Relaxed structures: W3Tc on amorphous HfO2

The learned potential PET-MAD made the oxide and the electrode by melting and quenching. DFT then relaxed the atoms toward forces of 0.1 eV/Å.

A periodic stack of oxide and electrode (Hf42O84Tc20W59), relaxed in r2SCAN:
205
Lattice="10.5 0 0 0 10.5 0 0 0 26.992" pbc="T T T"
Hf 6.255 3.847 0.036
Hf 2.5 4.742 0.108
Hf 1.414 1.367 0.241
O 8.112 5.147 0.557
Hf 0.163 8.522 0.642
Hf 8.064 1.073 0.726
O 9.963 2.069 0.663
O 6.013 1.861 0.847
O 0.342 4.733 1.069
O 1.491 10.044 1.175
O 9.277 9.891 1.32
O 1.768 7.588 1.492
O 7.181 7.347 1.661
O 4.324 9.424 1.816
O 5.89 4.529 1.931
O 2.701 5.242 1.97
O 6.952 10.145 1.964
O 1.642 2.287 2.061
O 8.024 2.767 2.124
O 9.856 7.357 2.107
Hf 10.132 3.12 2.543
Hf 7.612 5.474 2.534
Hf 2.557 9.088 2.734
Hf 1.031 6.014 2.767
Hf 5.871 2.719 2.919
Hf 8.357 8.679 2.884
O 4.343 1.3 3.007
O 9.439 4.902 3.276
Hf 5.6 10.192 3.462
O 1.872 0.264 3.847
Hf 2.636 2.28 3.814
O 1.266 3.905 3.93
O 1.769 7.611 3.94
O 7.916 6.847 3.997
O 9.603 1.917 4.062
O 4.306 3.483 4.142
O 6.674 1.368 4.171
O 9.975 9.266 4.198
O 6.995 4.14 4.425
O 4.128 9.068 4.36
O 7.116 9.235 4.521
Hf 0.179 0.499 4.96
O 0.341 5.936 5.235
Hf 8.802 5.735 5.392
O 5.249 6.355 5.411
Hf 7.864 2.442 5.521
Hf 0.663 7.958 5.63
O 1.606 2.083 5.783
Hf 5.101 4.429 5.75
O 9.438 3.783 5.874
Hf 4.485 8.005 6.045
Hf 1.084 4.11 6.148
O 8.753 0.653 6.218
O 9.106 7.677 6.201
O 5.916 2.426 6.398
O 3.12 4.466 6.393
O 2.554 7.745 6.441
O 0.7 9.819 6.474
Hf 7.787 9.343 6.592
O 5.678 9.583 6.766
W 4.905 1.022 7.824
Tc 8.723 4.275 7.837
W 2.201 1.907 8.127
W 6.375 3.34 8.236
Tc 9.828 7.062 8.175
W 9.206 1.348 8.349
W 3.612 4.094 8.397
W 2.352 7.787 8.433
W 0.519 9.923 8.46
W 7.055 6.065 8.786
W 5.468 8.87 8.865
Tc 0.548 4.041 8.979
Tc 4.406 6.359 9.195
Tc 6.888 0.718 9.321
W 8.187 8.534 9.321
W 2.848 10.305 9.525
W 8.471 3.055 10.114
W 4.583 1.844 10.202
Tc 1.65 5.973 10.165
W 0.823 1.801 10.328
Tc 9.056 5.891 10.364
W 0.412 8.157 10.369
W 9.028 0.151 10.701
W 5.747 4.346 10.661
Tc 2.75 3.661 10.826
W 3.605 8.215 10.819
W 6.354 6.963 11.252
W 6.271 9.603 11.439
Tc 10.482 4.195 11.602
W 8.774 8.143 11.91
Tc 6.819 1.7 12.001
W 3.802 5.813 12.041
W 0.743 10.201 12.15
W 3.326 0.171 12.541
W 9.641 2.016 12.56
W 7.721 4 12.648
W 4.614 2.904 12.713
Tc 1.809 7.654 12.69
W 1.854 2.481 13.011
Tc 1.602 5.134 13.204
W 4.718 8.392 13.207
W 9.308 6.109 13.338
W 8.455 10.311 13.353
W 5.833 5.594 13.711
W 5.863 0.329 14.056
W 10.243 8.568 14.235
W 7.191 7.993 14.299
W 10.004 3.797 14.508
W 0.452 0.748 14.765
Tc 3.487 4.337 14.754
W 2.374 9.275 14.751
Tc 3.618 1.437 14.888
W 8.143 1.974 14.959
W 5.85 3.177 15.049
Tc 7.832 5.065 15.343
Tc 1.151 6.558 15.315
W 3.96 6.922 15.26
W 1.614 3.028 15.935
W 8.152 9.947 16.03
W 4.939 9.306 16.083
W 9.227 7.128 16.214
W 5.901 1.099 16.809
W 5.402 5.258 16.773
Tc 6.572 7.529 16.845
W 0.304 9.392 16.911
W 2.468 0.596 17.064
W 9.917 1.814 17.068
W 10.195 4.522 17.205
W 2.51 5.203 17.238
W 2.745 8.22 17.209
W 4.083 2.978 17.278
W 7.228 3.314 17.49
W 7.911 5.662 18.115
W 0.74 6.678 18.186
Tc 8.867 8.467 18.414
W 6.725 9.638 18.51
Tc 7.99 1.297 18.696
W 1.81 2.38 18.764
Tc 0.295 0.351 18.959
O 7.748 5.838 20.002
O 0.61 6.488 20.15
O 3.013 2.055 20.433
O 9.092 8.322 20.555
O 6.745 9.732 20.582
O 7.71 1.679 20.737
O 5.317 7.343 20.881
Hf 2.241 0.205 20.964
Hf 7.542 4.006 21.027
O 5.492 3.192 21.124
O 9.486 3.944 21.063
Hf 0.74 4.669 21.08
O 2.261 8.597 21.071
O 0.176 10.193 21.055
Hf 7.258 7.511 21.15
O 4.239 10.2 21.201
Hf 5.736 1.113 21.475
Hf 0.396 8.012 21.478
Hf 8.631 10.41 21.48
O 2.762 5.163 21.832
Hf 3.584 3.323 21.922
Hf 4.088 8.299 21.959
O 1.335 2.949 22.209
O 7.339 5.856 22.295
O 0.503 6.116 22.736
O 7.977 8.823 22.756
O 1.978 0.257 23.023
O 6.94 0.64 23.025
O 4.43 1.768 22.983
O 7.533 3.51 23.029
O 9.424 1.029 23.058
O 0.216 8.546 23.443
O 2.876 7.651 23.612
O 5.124 8.876 23.578
Hf 0.626 1.753 23.671
O 4.774 5.889 23.653
Hf 2.457 5.59 23.858
O 3.104 3.654 24.021
Hf 6.705 5.236 24.047
Hf 7.955 2.064 24.379
Hf 6.881 9.502 24.423
Hf 10.106 6.94 24.642
O 6.887 7.34 24.595
Hf 1.848 9.316 24.586
O 9.826 2.92 24.653
O 6.037 3.306 24.933
Hf 4.31 2.273 25.042
O 8.621 5.486 25.087
Hf 4.673 7.383 25.11
O 5.488 0.578 25.261
O 0.766 5.413 25.273
O 0.911 0.477 25.377
O 8.011 0.333 25.678
O 3.201 6.111 25.784
O 0.975 8.007 25.794
O 3.495 9.047 25.814
O 5.905 5.719 26.126
O 9.112 7.903 26.206
O 7.997 2.882 26.33
O 1.41 3.175 26.284
Hf 9.822 4.068 26.343
O 5.999 8.653 26.354
O 3.339 1.161 26.548
O 4.175 3.646 26.732
Hf 7.431 6.977 26.687
Hf 4.715 10.2 26.952

A periodic stack of oxide and electrode (Hf42O84Tc20W59), relaxed in r2SCAN:
205
Lattice="10.5 0 0 0 10.5 0 0 0 26.6202" pbc="T T T"
O 6.769 4.581 0.028
O 10.191 0.104 0.095
Hf 8.717 5.206 0.112
Hf 3.459 1.768 0.364
Hf 6.83 2.496 0.468
O 4.986 7.958 0.452
O 8.842 3.159 0.586
Hf 5.794 9.778 0.664
O 4.028 5.723 1.093
O 9.986 8.134 1.173
O 7.546 8.975 1.25
O 2.453 3.299 1.253
Hf 5.998 6.192 1.253
O 5.267 1.309 1.365
O 10.387 5.103 1.37
Hf 0.333 3.187 1.465
O 2.591 0.519 1.84
O 2.082 8.476 1.778
Hf 0.55 9.925 1.834
Hf 0.953 6.738 1.924
O 8.033 5.79 2.09
O 0.182 1.399 2.466
O 7.327 2.066 2.462
O 5.705 4.599 2.584
O 5.093 9.746 2.556
Hf 3.549 4.503 2.739
Hf 8.412 7.911 2.783
O 6.359 7.346 2.978
O 9.409 9.764 3.036
O 2.278 6.07 3.24
O 3.948 2.551 3.341
Hf 3.342 9.245 3.255
Hf 5.564 1.24 3.448
O 1.381 3.539 3.469
O 10.179 7.085 3.517
Hf 8.753 1.08 3.627
Hf 2.162 1.636 3.662
Hf 7.514 4.304 3.745
O 9.258 3.099 3.791
O 1.477 10.091 3.909
O 7.086 0.082 4.253
O 4.038 7.754 4.324
O 3.93 0.305 4.56
O 6.375 2.842 4.647
O 3.842 4.792 4.803
O 8.049 7.942 4.92
Hf 5.963 7.306 4.959
O 6.5 5.403 5.099
O 9.059 5.144 5.182
Hf 0.146 3.617 5.274
O 1.143 1.754 5.38
O 9.296 0.59 5.545
Hf 2.807 6.464 5.469
O 1.405 8.045 5.544
Hf 10.037 6.939 5.612
O 1.066 5.404 5.714
Hf 5.255 3.918 6.024
Hf 0.831 10.104 5.962
O 5.801 8.958 6.241
Hf 7.843 9.668 6.253
O 4.406 2.152 6.512
O 4.591 6.747 6.559
Hf 4.533 0.162 6.741
O 6.762 0.838 6.723
O 9.784 8.814 6.769
O 2.518 10.465 6.95
W 8.583 2.02 7.248
Tc 8.788 4.444 7.284
Tc 0.981 5.398 7.894
Tc 4.275 5.358 8.145
W 5.428 7.937 8.122
Tc 0.181 2.628 8.491
W 4.506 2.433 8.571
W 9.82 7.325 8.566
W 9.862 10.24 8.639
W 2.115 0.743 8.823
W 6.632 0.685 8.765
W 6.904 3.782 8.755
Tc 7.296 6.353 8.987
W 2.28 3.9 9.356
W 7.669 8.967 9.471
W 9.582 4.62 9.788
W 1.39 8.817 9.925
W 4.596 9.81 9.884
W 3.595 6.781 10.013
W 8.67 2 10.067
W 4.926 4.419 10.534
Tc 1.155 6.331 10.576
W 6.131 1.972 10.984
Tc 3.476 2.17 10.984
W 6.102 7.485 11.035
W 9.018 7.355 11.169
W 9.838 10.343 11.234
W 0.697 2.526 11.467
W 7.407 4.744 11.531
W 2.019 0.142 11.62
W 7.285 10.186 11.736
Tc 3.328 8.252 12.015
W 2.548 4.38 12.073
W 10.06 5.144 12.418
Tc 0.543 8.402 12.566
W 4.654 0.426 12.663
W 8.684 2.532 12.681
W 4.724 6.012 12.691
W 5.38 3.234 13.155
Tc 7.573 6.727 13.214
W 1.856 6.432 13.528
Tc 5.669 8.67 13.468
W 2.667 2.029 13.604
W 10.49 0.576 13.746
Tc 8.727 8.963 13.842
W 2.772 9.725 14.078
W 7.155 0.748 14.178
W 0.69 3.657 14.403
Tc 3.676 4.533 14.601
Tc 8.032 4.537 14.567
W 9.911 6.483 14.715
Tc 3.678 7.438 14.999
W 5.885 6.048 15.158
W 8.978 2.392 15.466
W 0.979 8.441 15.555
W 4.655 0.832 15.651
W 5.929 3.156 15.731
Tc 1.538 0.8 15.79
W 6.36 9.193 15.837
Tc 1.768 5.594 16.099
W 9.24 10.137 16.087
W 8.039 7.035 16.448
W 2.858 2.974 16.499
W 9.828 4.716 16.787
W 3.476 9.265 16.82
W 7.288 1.131 17.21
Tc 4.492 4.893 17.288
W 0.115 2.01 17.549
W 7.159 4.567 17.503
W 5.452 7.243 17.465
W 0.035 7.019 17.801
W 2.717 7.041 17.802
W 0.659 9.648 17.883
W 3.01 0.877 18.171
W 7.986 9.026 18.198
Tc 1.399 4.116 18.294
W 4.983 2.356 18.357
W 5.522 10.12 18.443
Tc 9.219 0.61 18.987
O 7.505 4.157 19.418
Hf 8.211 6.125 19.846
O 10.091 7.024 19.769
O 7.674 8.106 19.976
O 2.341 0.454 20.059
Hf 1.144 2.088 20.311
O 5.142 2.479 20.358
O 5.47 9.822 20.448
O 1.491 4.114 20.466
O 9.806 1.582 20.797
Hf 0.876 6.034 20.966
Hf 4.059 0.688 21.137
Hf 6.365 3.963 21.126
O 6.73 5.889 21.172
O 9.461 5.323 21.455
O 2.987 6.011 21.552
Hf 7.01 8.899 21.66
O 9.034 9.776 21.708
O 2.625 2.193 21.862
O 7.806 3.06 22.149
O 3.206 9.567 22.236
O 1.064 7.656 22.298
Hf 8.725 1.19 22.439
Hf 2.9 4.09 22.432
O 6.892 0.287 22.545
O 4.95 4.094 22.663
Hf 3.304 7.601 22.768
O 5.454 7.885 22.833
O 0.946 4.684 23.023
O 8.19 7.775 22.992
Hf 10.143 8.813 23.137
Hf 9.118 4.387 23.19
O 4.58 0.973 23.285
O 9.859 2.499 23.619
O 0.947 10.44 23.655
O 7.308 5.108 23.943
Hf 3.053 10.455 24.131
O 2.72 6.254 24.226
O 8.931 0.163 24.34
Hf 6.79 7.095 24.288
Hf 6.276 0.557 24.464
O 3.101 3.756 24.453
Hf 5.408 4.093 24.685
O 3.257 8.594 24.733
O 6.743 2.481 24.797
Hf 1.381 4.821 25.043
O 9.815 5.131 25.011
O 9.986 8.212 24.982
Hf 0.156 1.246 25.071
O 6.793 9.082 25.112
O 5.134 6.084 25.156
O 2.161 1.043 25.604
O 4.61 0.208 25.741
O 0.682 3.056 26.04
Hf 3.489 6.99 26.032
Hf 8.712 9.163 26.122
O 7.736 6.944 26.177
O 4.836 3.075 26.345
O 7.257 0.601 26.449
O 1.696 6.212 26.573

A periodic stack of oxide and electrode (Hf42O84Tc20W59), relaxed in r2SCAN:
205
Lattice="10.5 0 0 0 10.5 0 0 0 26.5429" pbc="T T T"
Hf 0.683 0.392 0.05
O 9.159 7.864 0.024
O 5.353 3.986 0.153
O 6.992 9.233 0.172
O 4.18 9.485 0.259
O 9.194 1.059 0.417
Hf 4.183 5.629 0.58
O 7.699 5.73 0.614
O 2.728 7.128 0.646
Hf 7.611 3.745 0.821
O 5.213 1.39 1.069
Hf 3.476 2.72 1.121
Hf 0.459 7.429 1.105
O 5.284 7.158 1.336
Hf 7.382 7.651 1.366
O 1.498 3.148 1.719
O 9.501 3.4 1.809
Hf 3.818 8.479 2.07
O 0.42 0.387 2.15
O 3.867 4.587 2.273
O 1.76 8.657 2.317
Hf 9.057 1.246 2.476
O 7.261 2.586 2.479
O 0.37 5.855 2.484
O 9.4 7.993 2.534
O 7.453 0.1 2.872
O 3.757 2.137 3.019
Hf 5.66 1.319 3.088
O 4.489 10.063 3.102
O 7.088 5.313 3.24
O 6.653 8.061 3.214
Hf 0.458 3.851 3.401
Hf 0.869 9.65 3.798
Hf 9.853 6.729 4.101
O 3.578 7.928 4.058
O 9.368 2.328 4.249
Hf 3.607 3.856 4.204
O 5.682 2.959 4.448
Hf 7.705 3.77 4.365
O 1.916 5.128 4.413
O 9.534 10.286 4.41
O 9.523 4.822 4.543
O 1.684 2.701 4.561
Hf 7.552 9.341 4.56
Hf 6.306 6.5 4.73
O 0.884 7.796 4.825
O 2.219 10.476 4.944
O 5.935 0.386 5.015
O 4.412 5.657 4.951
O 8.264 7.455 5.049
Hf 4.225 9.594 5.152
Hf 2.66 6.675 5.397
O 5.871 8.409 5.659
O 7.016 4.977 5.811
O 3.759 3.016 6.093
Hf 9.128 1.164 6.187
O 7.527 2.402 6.166
Hf 2.258 1.673 6.253
Hf 5.444 1.974 6.453
O 8.146 9.919 6.463
O 3.503 8.204 6.643
O 3.965 0.496 6.701
O 0.387 1.591 6.982
W 5.415 7.804 7.643
Tc 6.666 5.484 7.747
W 7.794 3.003 8.156
W 8.162 9.46 8.405
W 2.828 7.489 8.459
W 1.649 5.088 8.624
W 0.642 0.281 8.728
W 10.433 2.967 8.655
W 3.297 0.345 8.843
Tc 9.039 5.176 9.08
Tc 5.455 2.353 9.186
W 4.635 5.529 9.193
W 0.2 7.119 9.409
Tc 5.982 10.356 9.355
Tc 2.671 2.697 9.536
W 7.112 7.359 9.493
W 8.468 1.155 9.654
W 6.888 4.374 10.343
W 4.571 8.4 10.316
W 1.918 9.035 10.47
Tc 9.664 9.215 10.588
W 0.758 1.379 10.95
W 0.53 4.49 11.03
W 2.788 6.145 11.018
Tc 4.685 3.734 11.294
W 7.082 9.449 11.411
W 3.926 0.531 11.452
W 8.394 6.363 11.539
Tc 6.387 1.677 11.642
Tc 8.829 3.318 11.592
W 5.677 6.437 11.759
W 0.381 7.155 12.002
Tc 2.597 3.119 12.248
W 9.029 0.762 12.368
W 0.856 9.778 12.844
W 2.914 7.917 13.121
W 8.657 8.394 13.29
W 5.145 9.406 13.306
W 0.364 2.647 13.4
Tc 6.82 4.037 13.354
W 1.498 5.21 13.525
W 4.093 5.319 13.551
W 9.323 5.293 13.663
W 2.669 0.89 13.844
W 4.823 2.478 13.762
W 7 0.626 13.99
W 6.792 6.546 14.241
Tc 8.732 2.594 14.675
W 0.48 7.528 14.68
Tc 9.673 10.209 14.747
W 2.684 3.301 15.306
W 2.254 9.267 15.546
W 4.649 7.786 15.576
W 7.025 8.922 15.626
W 4.816 0.231 15.744
W 2.606 6.13 15.85
W 0.149 4.614 15.854
W 5.211 4.907 15.891
W 0.374 1.622 15.955
Tc 7.822 4.747 15.985
W 8.903 7.115 16.043
W 6.376 2.49 16.16
W 8.029 0.593 16.719
W 2.596 1.071 17.083
W 10.195 9.459 17.148
W 9.034 3.093 17.52
Tc 3.773 3.537 17.547
W 6.705 6.71 17.517
W 0.811 7.018 17.514
Tc 3.204 8.903 17.798
W 1.3 3.541 17.959
W 4.179 6.371 17.988
W 5.747 9.196 18.035
W 5.04 1.238 18.233
Tc 9.326 5.608 18.226
Tc 6.506 4.032 18.343
Tc 10.404 1.069 18.428
Tc 8.224 8.628 18.484
W 7.413 1.653 18.959
O 1.782 7.837 19.205
O 3.982 1.989 19.892
O 1.455 3.749 20.022
O 3.509 5.983 19.967
O 0.835 0.566 20.214
Hf 1.523 5.881 20.201
Hf 0.414 9.054 20.209
O 8.695 8.238 20.424
Hf 2.13 1.932 20.696
Hf 5.36 5.991 20.687
O 6.133 4.038 20.783
O 7.654 1.408 20.947
Hf 5.542 1.837 21.223
O 9.346 4.894 21.237
Hf 7.766 9.884 21.315
O 0.393 7.256 21.381
O 4.959 7.849 21.743
O 2.073 9.254 21.728
O 5.758 10.371 21.71
O 7.051 6.205 21.964
O 9.861 9.717 22.023
O 1.753 5.159 22.116
Hf 9.006 6.99 22.101
O 3.585 1.189 22.254
Hf 7.561 4.171 22.372
Hf 4.021 9.515 22.376
O 1.334 2.318 22.575
O 4.467 5.598 22.635
Hf 0.121 3.996 22.687
O 7.556 8.55 22.902
O 6.277 2.619 22.951
O 8.992 2.775 23.195
Hf 0.757 9.031 23.363
O 9.11 5.363 23.504
Hf 5.76 6.988 23.573
Hf 2.782 5.432 23.807
O 2.054 7.42 23.964
O 9.755 7.709 23.974
O 3.593 3.509 24.111
O 6.638 4.848 24.14
Hf 2.628 1.702 24.152
O 4.754 8.838 24.17
O 2.381 10.107 24.205
O 1.028 4.442 24.42
O 7.373 0.265 24.627
Hf 5.524 3.26 24.69
O 4.612 1.316 24.811
O 9.989 10.298 24.769
Hf 8.842 1.736 24.938
Hf 8.275 8.993 24.9
O 7.229 7.2 24.999
O 4.248 6.458 25.116
O 0.478 2.087 25.322
Hf 8.883 5.998 25.401
Hf 3.103 8.351 25.461
O 9.048 3.871 25.837
O 7.048 2.351 25.872
Hf 5.71 0.232 26.076
O 1.213 8.964 26.281
O 2.496 1.374 26.449
O 2.689 4.359 26.422
O 0.201 5.871 26.374
Hf 0.653 3.893 26.488

A periodic stack of oxide and electrode (Hf42O84Tc20W59), relaxed in r2SCAN:
205
Lattice="10.5 0 0 0 10.5 0 0 0 26.0829" pbc="T T T"
Hf 5.712 1.788 0.015
Hf 9.015 8.98 0.171
Hf 5.818 6.811 0.308
O 1.685 4.886 0.746
O 1.367 10.25 0.816
O 10.175 7.466 0.93
O 2.415 7.617 0.889
O 4.539 3.165 1.062
O 7.203 5.465 1.278
O 9.945 1.968 1.394
O 1.942 2.159 1.402
O 9.635 4.641 1.44
O 6.434 0.644 1.476
O 4.265 5.799 1.484
O 3.713 9.717 1.701
O 5.535 7.996 1.961
O 9.213 9.616 2.037
Hf 0.748 3.649 2.126
Hf 8.334 1.134 2.471
Hf 2.323 0.471 2.55
O 7.528 2.956 2.72
Hf 3.508 7.473 2.684
Hf 4.29 4.198 2.798
Hf 0.109 7.937 2.873
Hf 5.441 9.883 2.913
Hf 8.298 4.742 3.037
O 2.421 4.001 3.36
O 1.671 6.641 3.42
O 1.677 9.22 3.429
O 4.099 1.041 3.52
O 9.367 6.508 3.493
O 7.178 10.359 3.772
O 10.13 3.744 3.86
O 4.138 5.944 4.05
O 9.345 1.097 4.159
O 4.346 8.746 4.213
O 1.553 1.136 4.393
O 4.888 3.518 4.595
O 7.343 5.44 4.704
O 10.078 8.607 4.826
Hf 2.149 5.374 5.102
Hf 3.478 1.957 5.322
Hf 10.495 2.365 5.403
O 7.589 8.262 5.423
Hf 8.451 10.11 5.373
Hf 8.93 6.787 5.51
Hf 1.295 9.631 5.486
Hf 5.479 5.355 5.677
O 1.921 3.266 5.773
O 0.344 5.717 5.91
O 2.26 7.813 5.998
O 3.184 10.485 6.047
O 10.346 0.367 6.292
O 8.682 2.656 6.291
O 5.508 7.251 6.274
Hf 4.071 8.637 6.373
O 7.041 0.347 6.481
O 3.547 5.241 6.564
O 4.757 2.134 6.855
Hf 6.808 2.247 7.075
O 6.369 4.392 7.191
W 6.99 8.251 7.442
W 0.103 5.403 7.88
Tc 8.113 5.557 7.942
Tc 9.564 3.046 8.111
Tc 1.763 7.949 8.199
W 0.266 0.227 8.306
W 9.599 8.124 8.271
Tc 1.696 2.696 8.418
W 2.936 5.059 8.565
W 2.944 10.278 8.675
W 4.218 2.122 8.858
Tc 4.325 7.432 9.142
W 5.617 9.855 9.137
W 5.692 4.563 9.283
W 6.957 7.048 9.644
Tc 6.938 1.718 9.693
Tc 8.185 9.54 9.834
W 8.344 4.133 9.977
Tc 9.559 1.334 10.218
Tc 9.628 6.535 10.254
Tc 0.594 3.901 10.414
Tc 0.37 9.177 10.443
W 1.722 6.413 10.543
W 1.803 1.166 10.631
W 3.169 3.585 10.921
W 3.099 8.829 10.884
W 4.487 0.727 11.249
W 4.446 5.976 11.232
W 5.798 3.163 11.517
Tc 5.803 8.489 11.555
W 7.142 0.339 11.896
W 7.123 5.612 11.915
Tc 8.521 8.115 12.115
W 8.457 2.784 12.209
W 9.809 0.003 12.466
W 9.789 5.242 12.486
W 0.626 2.461 12.711
W 0.646 7.707 12.681
W 1.976 4.904 12.964
W 1.957 10.162 12.993
W 3.324 2.071 13.251
W 3.306 7.334 13.272
W 4.635 4.499 13.568
W 4.627 9.745 13.554
Tc 5.97 1.697 13.898
W 5.966 6.933 13.873
W 7.303 9.367 14.106
W 7.299 4.099 14.177
Tc 8.697 1.314 14.448
W 8.626 6.56 14.442
W 10.007 9.022 14.747
W 9.953 3.753 14.753
W 0.828 6.242 15.032
W 0.841 0.999 15.091
W 2.176 3.462 15.307
W 2.179 8.699 15.356
W 3.488 0.638 15.643
Tc 3.515 5.906 15.602
W 4.844 3.114 15.887
W 4.877 8.338 15.871
W 6.17 0.324 16.068
W 6.136 5.514 16.152
Tc 7.523 8.015 16.418
Tc 7.493 2.779 16.56
W 8.856 5.192 16.744
W 8.793 10.402 16.662
W 10.095 7.576 16.91
W 10.123 2.389 16.984
Tc 1.062 4.816 17.106
W 2.46 2.112 17.543
W 2.413 7.24 17.536
W 3.905 9.682 17.837
W 3.763 4.413 18.052
Tc 4.936 6.792 18.142
W 5.076 1.527 18.255
Hf 0.878 10.157 18.251
W 6.47 9.269 18.437
W 7.65 1.102 18.541
W 6.44 4.141 18.507
W 7.59 6.551 18.598
O 0.765 7.986 18.578
O 1.405 1.528 19.412
O 2.596 9.567 19.428
O 9.972 3.442 19.747
O 3.231 4.344 19.983
O 9.188 6.493 19.961
O 7.272 8.408 20.143
O 10.229 9.846 20.059
O 4.486 0.919 20.293
O 8.428 1.353 20.369
O 6.986 3.61 20.38
Hf 3.016 2.43 20.513
Hf 3.461 6.226 20.553
Hf 0.212 7.748 20.565
Hf 8.771 4.643 20.76
O 1.601 6.451 20.832
Hf 10.44 1.92 20.909
Hf 8.396 9.886 21.049
Hf 6.184 1.887 21.174
Hf 6.194 7.04 21.255
Hf 3.286 9.725 21.274
O 4.366 7.99 21.369
O 1.4 3.215 21.844
O 2.365 0.958 21.918
O 1.526 8.9 21.928
O 4.841 5.54 21.975
O 4.445 2.693 22.077
O 7.385 5.613 22.139
O 9.418 8.327 22.114
O 7.012 0.287 22.253
O 9.346 3.099 22.302
O 9.989 5.604 22.351
O 9.747 0.509 22.56
O 6.894 2.843 22.978
O 6.912 8.037 22.968
O 4.415 10.258 23.003
Hf 0.493 4.098 23.418
Hf 5.771 4.508 23.417
Hf 8.67 6.692 23.455
Hf 0.405 9.442 23.489
Hf 3.393 1.52 23.655
Hf 8.375 1.697 23.791
Hf 5.945 9.435 24.042
O 1.963 5.31 24.314
O 1.794 0.226 24.402
O 4.656 3.027 24.54
O 7.253 5.581 24.639
O 9.818 8.038 24.555
O 1.78 8.195 24.593
O 6.913 0.49 24.81
O 2.058 2.752 24.766
O 9.917 2.809 24.758
O 9.842 5.492 24.87
O 4.77 5.511 25.004
O 9.664 0.121 25.174
O 4.735 8.355 25.275
O 4.185 0.601 25.422
O 7.412 2.82 25.587
Hf 3.304 4.29 25.666
Hf 1.052 6.644 25.675
O 7.281 8.207 25.762
Hf 2.948 9.337 25.822
Hf 0.704 1.431 25.876
Hf 8.409 4.489 25.958
